Relaxed structures: P63/mmc Sm(0001) on P-6m2 WC(11-20)

7 cells of Sm(0001) on 6 of WC(11-20), with [41-50] along [1-103]; the film is strained by +4.7% and +2.1% in the plane and −2.1% along its normal. The learned potential PET-MAD placed the film on the substrate, for up to three pairs of terminations. DFT then relaxed up to 6 Å on each side of the interface, with the rest of the substrate held and the rest of the film rigid, and the same atoms of each slab alone.

The interface (C48Sm28W48), relaxed in r2SCAN+rVV10:
124
Lattice="8.4986 5.0315 0 -8.4986 5.0315 0 0 0 34.56" pbc="T T F"
C -1.415 0.961 6.988
C 1.417 0.961 6.988
W -2.833 2.423 6.955
W 0 2.423 6.955
W 2.833 2.423 6.955
C -4.248 5.992 6.988
C -1.416 5.992 6.988
C 1.417 5.992 6.988
C 4.25 5.992 6.988
W -2.833 7.454 6.955
W 0 7.454 6.955
W 2.833 7.454 6.955
W 0.001 0.006 8.252
C -4.25 3.365 8.283
C -1.417 3.365 8.283
C 1.415 3.365 8.283
C 4.248 3.365 8.283
W -5.665 5.037 8.252
W -2.832 5.037 8.252
W 0.001 5.037 8.252
W 2.834 5.037 8.252
W 5.667 5.038 8.252
C -1.417 8.396 8.283
C 1.415 8.396 8.283
W -2.833 2.526 9.753
W 0 2.526 9.753
W 2.833 2.526 9.753
C -7.084 5.867 9.753
C -4.251 5.867 9.753
C -1.418 5.867 9.753
C 1.415 5.867 9.753
C 4.248 5.867 9.753
C 7.08 5.867 9.753
W -2.833 7.557 9.753
W 0 7.557 9.753
W 2.833 7.557 9.753
W 0.001 0 11.197
C -4.252 3.351 11.202
C -1.419 3.351 11.202
C 1.414 3.351 11.202
C 4.247 3.351 11.202
W -5.665 5.031 11.197
W -2.832 5.031 11.197
W 0.001 5.031 11.197
W 2.834 5.031 11.197
W 5.667 5.031 11.197
C -1.419 8.382 11.202
C 1.414 8.382 11.202
C -4.253 5.874 12.647
C -1.418 5.875 12.643
C 1.414 5.874 12.641
C 4.249 5.87 12.646
W -2.834 2.513 12.657
W 0 2.513 12.66
W 2.832 2.517 12.666
C -7.079 5.87 12.651
C 7.082 5.867 12.651
W -2.834 7.547 12.665
W 2.831 7.549 12.661
W -0.002 7.55 12.662
W -0.004 0.003 14.103
C -1.418 3.344 14.105
C 1.419 3.346 14.116
C 4.248 3.346 14.128
C -4.249 3.352 14.101
W -5.665 5.04 14.097
W -2.834 5.039 14.086
W -0.004 5.035 14.085
W 2.83 5.032 14.083
W 5.665 5.029 14.107
C -1.42 8.382 14.129
C 1.408 8.387 14.113
C -1.416 5.886 15.536
C 1.387 5.886 15.527
C 4.253 5.871 15.549
C 1.413 0.851 15.569
W -2.834 2.498 15.576
W -0.002 2.504 15.587
W 2.831 2.523 15.628
C -4.242 5.899 15.553
C 7.078 5.852 15.587
W 2.828 7.549 15.592
W -2.831 7.559 15.61
W -0.007 7.562 15.611
C -4.259 3.464 16.841
C -1.438 3.417 16.92
W -2.819 4.937 16.882
W -5.654 4.994 16.924
W -0.016 4.976 16.902
W 2.798 5.026 16.866
C 1.446 8.503 16.92
C 1.398 3.44 16.984
C 4.237 3.423 17.003
W 5.646 4.959 16.982
W 0.02 10.016 16.965
C -1.389 8.418 17.134
Sm -0.274 2.48 18.828
Sm -2.894 6.944 18.761
Sm 0.809 7.095 18.791
Sm 4.38 7.216 18.783
Sm 3.018 3.708 19.266
Sm 7.011 4.567 19.735
Sm -6.279 5.246 19.757
Sm -2.758 3.931 21.909
Sm 0.9 4.63 22.061
Sm 4.574 5.41 22.177
Sm -1.434 7.496 22.218
Sm 2.124 8.094 22.19
Sm -0.201 1.177 22.289
Sm -5.014 6.886 22.272
Sm -0.652 3.179 25.021
Sm 2.99 3.898 25.021
Sm 6.632 4.617 25.021
Sm -6.723 5.335 25.021
Sm -3.08 6.054 25.021
Sm 0.562 6.773 25.021
Sm 4.204 7.492 25.021
Sm -2.254 1.726 27.75
Sm 1.388 2.445 27.75
Sm 5.03 3.163 27.75
Sm -4.682 4.601 27.75
Sm -1.04 5.32 27.75
Sm 2.602 6.039 27.75
Sm 0.174 8.914 27.75

The strained slab of P63/mmc Sm(0001) alone (Sm28), relaxed in r2SCAN+rVV10:
28
Lattice="8.4986 5.0315 0 -8.4986 5.0315 0 0 0 21.6" pbc="T T F"
Sm -0.712 3.205 6.56
Sm 2.93 3.923 6.557
Sm 6.575 4.641 6.559
Sm -6.781 5.362 6.558
Sm -3.139 6.081 6.56
Sm 0.502 6.8 6.56
Sm 4.145 7.519 6.559
Sm -0.329 1.081 9.309
Sm -2.758 3.956 9.31
Sm 0.885 4.675 9.31
Sm 4.527 5.393 9.308
Sm -5.187 6.831 9.309
Sm -1.543 7.55 9.311
Sm 2.099 8.27 9.309
Sm -0.705 3.2 12.214
Sm 2.937 3.919 12.214
Sm 6.579 4.638 12.214
Sm -6.776 5.356 12.214
Sm -3.133 6.075 12.214
Sm 0.509 6.794 12.214
Sm 4.151 7.513 12.214
Sm -2.307 1.747 14.944
Sm 1.335 2.466 14.944
Sm 4.978 3.185 14.944
Sm -4.735 4.622 14.944
Sm -1.093 5.341 14.944
Sm 2.55 6.06 14.944
Sm 0.121 8.935 14.944
